Relaxed structures from a DFT study of the asymmetric 77° grain boundary (3 -1 0)/(1 1 0) in δ-Ni2Si

They can include metastable forms and reference structures, such as a clean host or a free molecule. Learned potentials proposed many of the starting structures, and made any amorphous part.

A form of the boundary (160 Ni and 80 Si atoms), relaxed in r2SCAN:
240
Lattice="7.0088 0 -0.0073 0 12.2336 0.0074 -0.2532 3.1199 30.2362" pbc="T T T"
Ni 1.46 5.154 0.196
Si 4.303 9.281 0.154
Ni 6.576 9.346 0.324
Ni 3.08 7.335 0.363
Si 0.79 7.385 0.49
Ni 4.973 11.481 0.585
Si 6.209 1.41 0.925
Ni 2.05 9.602 0.902
Ni 3.933 1.513 1.138
Ni 0.445 11.725 1.132
Si 2.71 11.79 1.278
Ni 5.625 3.585 1.384
Ni 1.414 1.744 1.702
Si 4.296 5.873 1.677
Ni 6.586 5.921 1.806
Ni 3.125 3.892 1.908
Ni 4.937 8.087 2.042
Si 0.834 3.962 2.137
Ni 2.042 6.224 2.369
Si 6.216 10.293 2.39
Ni 0.415 8.351 2.544
Ni 3.93 10.34 2.57
Si 2.678 8.434 2.792
Ni 5.699 0.299 2.885
Ni 1.42 10.64 3.216
Ni 3.147 0.418 3.316
Si 4.396 2.403 3.251
Ni 4.969 4.693 3.527
Ni 6.637 2.612 3.614
Si 0.894 0.638 3.752
Ni 2.197 2.59 3.883
Si 6.162 6.95 3.852
Ni 3.872 6.95 4.035
Si 2.699 4.914 4.112
Ni 0.34 5.033 4.092
Ni 5.605 9.172 4.278
Ni 1.397 7.28 4.581
Si 4.376 11.279 4.634
Ni 3.097 9.379 4.843
Ni 6.655 11.4 4.986
Si 0.855 9.49 5.15
Ni 4.889 1.199 5.235
Ni 3.935 3.481 5.468
Ni 2.237 11.714 5.568
Si 6.183 3.497 5.737
Ni 5.472 5.833 5.712
Ni 0.48 1.494 5.836
Ni 1.501 3.78 5.772
Si 4.33 7.952 6.098
Ni 2.97 5.864 6.196
Ni 6.573 8.03 6.288
Si 2.729 1.713 6.381
Si 0.674 5.957 6.356
Ni 4.868 10.192 6.587
Ni 2.046 8.164 6.808
Si 6.188 12.234 7.044
Ni 0.355 10.182 7.332
Ni 4.762 4.43 7.526
Si 2.68 10.303 7.466
Ni 3.946 12.366 7.461
Ni 5.614 2.093 7.619
Si 2.556 3.95 7.705
Ni 0.21 4.057 7.746
Ni 1.42 12.404 7.99
Ni 6.271 6.364 8.133
Si 4.006 6.535 8.096
Ni 1.785 6.04 8.447
Ni 5.322 8.621 8.476
Si 0.58 8.147 8.725
Ni 2.989 2.049 8.866
Si 0.497 2.028 8.952
Ni 2.873 8.25 9.09
Si 6.192 10.773 9.219
Ni 3.944 10.633 9.296
Si 5.973 4.552 9.509
Ni 3.67 4.513 9.652
Ni 1.399 10.222 9.661
Ni 4.964 12.924 9.808
Ni 1.28 4.036 9.93
Ni 4.738 6.773 10.223
Si 2.677 12.316 10.154
Ni 0.25 6.339 10.432
Ni 0.363 12.403 10.395
Si 2.481 6.128 10.691
Si 4.16 2.632 10.799
Ni 6.522 8.735 10.756
Si 4.219 8.931 10.751
Ni 6.449 2.589 10.909
Ni 1.911 2.05 11.26
Ni 1.954 8.272 11.377
Ni 5.456 10.934 11.446
Ni 5.441 4.812 11.677
Ni 2.935 10.564 11.741
Si 0.684 10.31 11.921
Ni 2.933 4.252 12.013
Si 0.66 4.103 12.126
Si 6.032 6.991 12.236
Ni 3.782 12.879 12.217
Si 6.081 12.995 12.213
Ni 3.772 6.677 12.499
Ni 1.216 6.239 12.813
Ni 1.339 12.366 12.751
Ni 4.832 2.798 13.028
Ni 4.739 8.968 12.99
Ni 0.264 8.531 13.335
Ni 0.292 2.285 13.448
Si 2.594 2.181 13.481
Si 2.512 8.234 13.567
Si 4.161 11.104 13.629
Si 4.178 4.865 13.836
Ni 6.449 10.909 13.782
Ni 6.449 4.693 13.976
Ni 1.955 10.376 14.159
Ni 1.924 4.25 14.322
Ni 5.483 6.964 14.516
Ni 5.401 13.08 14.453
Ni 2.948 6.464 14.911
Si 0.655 12.479 14.936
Ni 2.941 12.603 14.859
Si 0.682 6.257 15.082
Si 6.073 9.097 15.154
Si 6.1 2.874 15.3
Ni 3.807 8.89 15.325
Ni 3.815 2.75 15.377
Ni 1.273 8.39 15.72
Ni 1.354 2.274 15.783
Ni 4.831 11.103 15.914
Ni 4.8 4.977 16.078
Ni 0.307 10.661 16.26
Si 2.577 10.488 16.4
Ni 0.306 4.445 16.454
Si 2.594 4.25 16.608
Si 4.244 7.12 16.669
Ni 6.464 13.069 16.788
Si 4.161 13.172 16.755
Ni 6.491 6.823 16.901
Ni 2.017 6.386 17.246
Ni 1.923 12.556 17.209
Ni 5.54 9.114 17.423
Ni 5.417 2.987 17.485
Ni 2.984 8.677 17.738
Si 0.675 2.358 18.024
Ni 2.974 2.474 18.02
Si 0.723 8.363 18
Si 6.096 11.25 18.11
Ni 3.822 11.101 18.223
Si 6.071 5.043 18.316
Ni 3.82 4.79 18.495
Ni 1.315 10.541 18.56
Ni 1.299 4.42 18.79
Ni 4.802 7.081 18.859
Ni 4.845 13.303 18.977
Ni 0.307 12.764 19.328
Si 2.596 12.721 19.437
Si 2.537 6.423 19.485
Ni 0.234 6.619 19.48
Si 4.274 9.225 19.546
Ni 6.392 2.951 19.842
Ni 6.505 9.015 19.804
Ni 2.018 8.581 20.014
Si 4.079 3.038 20.082
Ni 5.476 11.318 20.306
Ni 1.791 2.43 20.428
Ni 5.356 5.131 20.576
Ni 3.086 10.841 20.584
Si 0.783 10.801 20.728
Ni 2.812 4.721 20.94
Si 0.564 4.58 21.017
Ni 3.883 7.103 21.146
Si 6.258 13.326 21.284
Ni 3.766 13.305 21.37
Si 6.176 7.206 21.511
Ni 1.434 6.733 21.76
Ni 4.97 9.313 21.79
Si 2.75 8.819 22.141
Ni 0.484 8.989 22.103
Ni 5.336 2.95 22.246
Ni 6.546 11.296 22.49
Si 4.199 11.403 22.531
Ni 1.142 13.26 22.617
Ni 1.994 10.924 22.71
Ni 2.81 2.987 22.776
Si 4.076 5.051 22.77
Ni 6.401 5.171 22.905
Si 0.568 3.119 23.193
Ni 4.709 7.19 23.428
Ni 1.887 5.162 23.649
Ni 0.182 7.323 23.948
Si 6.082 9.396 23.88
Si 4.027 13.64 23.855
Ni 3.786 9.489 24.04
Si 2.425 7.401 24.138
Ni 6.275 13.86 24.4
Ni 1.284 9.52 24.524
Ni 5.255 11.574 24.465
Si 0.572 11.856 24.499
Ni 4.519 3.639 24.669
Ni 2.82 11.872 24.768
Ni 1.867 14.154 25.001
Si 5.9 5.864 25.087
Ni 0.101 3.954 25.25
Ni 3.659 5.974 25.394
Si 2.379 4.074 25.602
Ni 5.359 8.073 25.656
Ni 1.151 6.181 25.958
Ni 6.416 10.321 26.144
Si 4.056 10.44 26.124
Ni 2.883 8.403 26.201
Si 0.594 8.404 26.385
Ni 4.559 12.763 26.353
Si 5.862 14.715 26.484
Ni 0.118 12.741 26.622
Ni 1.786 10.66 26.709
Ni 3.608 14.936 26.921
Ni 5.335 4.713 27.02
Si 2.36 12.95 26.985
Ni 1.056 2.821 27.343
Si 4.078 6.919 27.444
Ni 2.826 5.014 27.666
Ni 6.341 7.003 27.693
Si 0.539 5.06 27.847
Ni 4.714 9.13 27.867
Si 5.922 11.391 28.1
Ni 1.819 7.266 28.194
Ni 3.631 11.462 28.329
Ni 0.169 9.433 28.43
Ni 5.342 13.609 28.534
Si 2.46 9.481 28.559
Ni 1.131 11.768 28.852
Si 4.045 3.564 28.958
Ni 6.311 3.628 29.104
Ni 2.822 13.841 29.098
Ni 4.705 5.751 29.334
Si 0.546 13.943 29.312
Ni 1.783 3.873 29.651
Si 5.966 7.969 29.746
Ni 0.179 6.008 29.912
Ni 3.676 8.018 29.873
Ni 5.296 10.2 30.04
Si 2.453 6.072 30.082
